Relaxed structures: I41/amd ThSiO4(100) on Pmn21 Cu3AsS4(010)

1 cell of ThSiO4(100) on 1 of Cu3AsS4(010), with [001] along [001]; the film is strained by +3.0% and −3.5% in the plane and +1.1% along its normal. The learned potential PET-MAD placed the film on the substrate, for up to three pairs of terminations. DFT then relaxed up to 6 Å on each side of the interface, with the rest of the substrate held and the rest of the film rigid, and the same atoms of each slab alone.

The interface (8 As, 24 Cu, 48 O, 32 S, 12 Si and 12 Th atoms), relaxed in r2SCAN+rVV10:
136
Lattice="6.1074 0 0 0 7.3351 0 0 0 60.48" pbc="T T F"
S 0.669 1.859 7.432
S 0.67 5.47 7.434
Cu 2.725 1.772 8.149
Cu 2.726 5.554 8.15
S 3.825 3.664 8.409
As 6.079 3.664 8.515
Cu 0.078 7.332 8.642
S 3.882 7.331 8.748
S 0.753 3.672 10.635
Cu 3.032 3.666 10.583
S 0.798 7.334 10.813
As 3.042 7.333 10.828
S 3.807 1.86 11.82
Cu 6.064 1.872 11.753
S 3.804 5.471 11.82
Cu 6.062 5.469 11.758
S 0.753 1.839 13.885
Cu 3.01 1.821 13.944
S 0.753 5.497 13.885
Cu 3.01 5.515 13.944
S 3.871 3.668 14.928
S 3.833 0 15.036
Cu 6.101 0 15.029
As 0.002 3.668 14.955
S 0.779 3.668 17.044
As 3.055 0 17.126
Cu 3.048 3.668 17.051
S 0.817 0 17.153
Cu 6.064 1.847 18.136
Cu 6.064 5.488 18.136
S 3.807 1.829 18.196
S 3.807 5.506 18.196
S 0.753 1.839 20.267
Cu 3.01 1.821 20.327
S 0.753 5.497 20.267
Cu 3.01 5.515 20.327
As 0.002 3.668 21.337
S 3.871 3.668 21.31
S 3.833 0 21.419
Cu 6.101 0 21.412
S 0.779 3.668 23.427
Cu 3.048 3.668 23.434
S 0.817 0 23.536
As 3.055 0 23.509
Cu 6.064 1.847 24.519
Cu 6.064 5.488 24.519
S 3.807 1.829 24.578
S 3.807 5.506 24.578
S 0.76 1.84 26.638
S 0.76 5.497 26.64
Cu 3.015 1.817 26.711
Cu 3.017 5.528 26.714
Cu 6.101 0.001 27.749
As 0.006 3.666 27.715
S 3.872 3.67 27.675
S 3.841 0.009 27.807
Cu 3.054 3.632 29.796
S 0.794 3.656 29.8
S 0.816 0.011 29.865
As 3.03 0.014 29.892
Cu 6.023 5.493 30.714
Cu 6.046 1.83 30.816
S 3.789 5.491 30.898
S 3.82 1.843 30.968
O 0.783 1.898 32.69
O 0.282 5.521 32.715
O 4.836 0.608 33.938
Th 2.769 1.887 33.899
Si 5.847 1.891 33.928
O 4.82 3.162 33.899
O 2.374 4.277 33.911
Si 1.349 5.548 33.916
Th 4.421 5.565 33.925
O 2.359 6.834 33.887
O 0.765 1.902 35.206
O 0.342 5.56 35.213
O 3.334 1.898 36.225
O 3.865 5.569 36.231
O 5.374 0.617 37.5
Th 1.303 1.901 37.516
Si 4.365 1.9 37.494
O 5.373 3.185 37.496
O 1.831 4.284 37.507
Si 2.837 5.568 37.503
Th 5.904 5.569 37.516
O 1.831 6.853 37.506
O 3.357 1.902 38.779
O 3.852 5.567 38.779
O 0.799 1.901 39.835
O 0.303 5.569 39.836
O 4.875 0.622 41.108
Th 2.841 1.902 41.107
Si 5.886 1.902 41.107
O 4.879 3.183 41.107
O 2.332 4.288 41.109
Si 1.325 5.569 41.107
Th 4.369 5.569 41.107
O 2.331 6.851 41.106
O 0.798 1.899 42.38
O 0.303 5.57 42.379
O 3.357 1.902 43.436
O 3.853 5.568 43.436
O 5.386 0.621 44.709
Th 1.315 1.902 44.707
Si 4.378 1.902 44.708
O 5.385 3.184 44.706
O 1.822 4.289 44.709
Si 2.832 5.569 44.708
Th 5.895 5.569 44.707
O 1.825 6.851 44.707
O 3.357 1.902 45.98
O 3.852 5.567 45.98
O 0.799 1.901 47.036
O 0.303 5.569 47.036
O 4.89 0.613 48.295
Th 2.857 1.897 48.296
Si 5.89 1.899 48.307
O 4.89 3.184 48.293
O 2.32 4.279 48.295
Si 1.319 5.565 48.307
Th 4.352 5.567 48.298
O 2.32 6.851 48.295
O 0.815 1.902 49.576
O 0.286 5.565 49.576
O 3.422 1.899 50.582
O 3.789 5.567 50.584
Th 1.396 1.897 51.852
Si 4.382 1.897 51.945
Si 2.826 5.566 51.945
Th 5.81 5.563 51.853
O 5.431 0.633 51.965
O 5.429 3.163 51.965
O 1.778 4.301 51.964
O 1.778 6.829 51.959
O 3.241 1.898 53.075
O 3.962 5.568 53.079

The strained slab of I41/amd ThSiO4(100) alone (48 O, 12 Si and 12 Th atoms), relaxed in r2SCAN+rVV10:
72
Lattice="6.1074 0 0 0 7.3351 0 0 0 33.6" pbc="T T F"
O 0.891 1.901 6.609
O 0.205 5.567 6.608
O 4.825 0.636 7.725
O 4.825 3.165 7.726
O 2.379 4.304 7.725
O 2.379 6.832 7.725
Th 2.748 1.9 7.837
Si 5.871 1.9 7.753
Si 1.333 5.568 7.752
Th 4.456 5.567 7.837
O 0.721 1.9 9.109
O 0.376 5.568 9.109
O 3.332 1.901 10.123
O 3.873 5.569 10.124
O 5.369 0.616 11.401
Th 1.293 1.901 11.41
Si 4.365 1.902 11.394
O 5.369 3.188 11.399
O 1.835 4.283 11.4
Si 2.84 5.569 11.395
Th 5.912 5.569 11.41
O 1.836 6.856 11.4
O 3.355 1.905 12.672
O 3.85 5.569 12.672
O 0.797 1.903 13.728
O 0.301 5.572 13.728
O 4.873 0.624 15.001
Th 2.839 1.904 15
Si 5.883 1.904 15
O 4.877 3.185 15
O 2.33 4.29 15.001
Si 1.323 5.572 15
Th 4.366 5.571 14.999
O 2.329 6.853 14.999
O 0.796 1.902 16.273
O 0.301 5.572 16.272
O 3.354 1.904 17.329
O 3.851 5.57 17.328
O 5.384 0.623 18.602
Th 1.313 1.904 18.6
Si 4.376 1.904 18.601
O 5.383 3.186 18.599
O 1.819 4.292 18.601
Si 2.83 5.571 18.601
Th 5.893 5.572 18.6
O 1.823 6.853 18.6
O 3.355 1.905 19.872
O 3.85 5.569 19.873
O 0.797 1.903 20.929
O 0.301 5.572 20.929
O 4.888 0.615 22.188
Th 2.855 1.899 22.189
Si 5.888 1.901 22.199
O 4.888 3.186 22.186
O 2.317 4.282 22.188
Si 1.317 5.567 22.2
Th 4.35 5.569 22.191
O 2.317 6.853 22.188
O 0.813 1.904 23.468
O 0.284 5.567 23.468
O 3.42 1.902 24.475
O 3.787 5.569 24.477
Th 1.394 1.899 25.745
Th 5.808 5.565 25.745
Si 4.38 1.899 25.838
Si 2.823 5.568 25.838
O 5.428 0.635 25.858
O 5.427 3.165 25.858
O 1.776 4.303 25.856
O 1.775 6.831 25.852
O 3.239 1.9 26.968
O 3.959 5.57 26.972
